Relaxed crystal structures

ZnRe2O8 (P-3m1), relaxed in optB86b-vdW:
{"group": "P-3m1", "cell": {"a": 5.768, "c": 6.1}, "sites": [["Zn", "1a", 0, 0, 0], ["Re", "2d", "1/3", "2/3", 0.2881], ["O", "2d", "1/3", "2/3", 0.5709], ["O", "6i", 0.1683, 0.8317, 0.1949]]}

RbReO4 (I41/a), relaxed in optB86b-vdW:
{"group": "I4_1/a", "origin": 2, "cell": {"a": 5.848, "c": 13.099}, "sites": [["Re", "4a", 0, 0.25, 0.125], ["Rb", "4b", 0, 0.25, 0.625], ["O", "16f", 0.1176, 0.0352, 0.201]]}

NaReO4 (I41/a), relaxed in optB86b-vdW:
{"group": "I4_1/a", "origin": 2, "cell": {"a": 5.352, "c": 11.645}, "sites": [["Re", "4a", 0, 0.25, 0.125], ["Na", "4b", 0, 0.25, 0.625], ["O", "16f", 0.1352, 0.0166, 0.2094]]}

LiReO4 (I-4), relaxed in optB86b-vdW:
{"group": "I-4", "cell": {"a": 5.363, "c": 8.558}, "sites": [["Re", "2a", 0, 0, 0], ["Li", "2c", 0, 0.5, 0.25], ["O", "8g", 0.1226, 0.2355, 0.1169]]}

SrRe2O8 (I4/m), relaxed in optB86b-vdW:
{"group": "I4/m", "cell": {"a": 6.683, "c": 10.067}, "sites": [["Sr", "2a", 0, 0, 0], ["Re", "4d", 0, 0.5, 0.25], ["O", "16i", 0.0813, 0.3039, 0.1498]]}

RbReO4 (I-42m), relaxed in optB86b-vdW:
{"group": "I-42m", "cell": {"a": 5.835, "c": 7.408}, "sites": [["Rb", "2a", 0, 0, 0], ["Re", "2b", 0, 0, 0.5], ["O", "8i", 0.1712, 0.1712, 0.3619]]}

CsReO4 (I41/amd), relaxed in optB86b-vdW:
{"group": "I4_1/amd", "origin": 2, "cell": {"a": 5.879, "c": 14.706}, "sites": [["Cs", "4a", 0, 0.75, 0.125], ["Re", "4b", 0, 0.25, 0.375], ["O", "16h", 0, 0.0067, 0.3072]]}

CaRe2O8 (P-3m1), relaxed in optB86b-vdW:
{"group": "P-3m1", "cell": {"a": 6.341, "c": 5.138}, "sites": [["Ca", "1a", 0, 0, 0], ["Re", "2d", "1/3", "2/3", 0.3388], ["O", "2d", "1/3", "2/3", 0.6743], ["O", "6i", 0.182, 0.818, 0.2348]]}

NaReO4 (I41/amd), relaxed in optB86b-vdW:
{"group": "I4_1/amd", "origin": 2, "cell": {"a": 7.378, "c": 6.846}, "sites": [["Na", "4a", 0, 0.75, 0.125], ["Re", "4b", 0, 0.25, 0.375], ["O", "16h", 0, 0.0588, 0.2257]]}

LiReO4 (Cmcm), relaxed in optB86b-vdW:
{"group": "Cmcm", "cell": {"a": 5.808, "b": 8.584, "c": 6.396}, "sites": [["Li", "4a", 0, 0, 0], ["Re", "4c", 0, 0.3563, 0.25], ["O", "8f", 0, 0.24, 0.0289], ["O", "8g", 0.2459, 0.4751, 0.25]]}

NaReO4 (I-4), relaxed in optB86b-vdW:
{"group": "I-4", "cell": {"a": 6.549, "c": 9.271}, "sites": [["Re", "2a", 0, 0, 0], ["Na", "2c", 0, 0.5, 0.25], ["O", "8g", 0.0118, 0.2166, 0.1083]]}
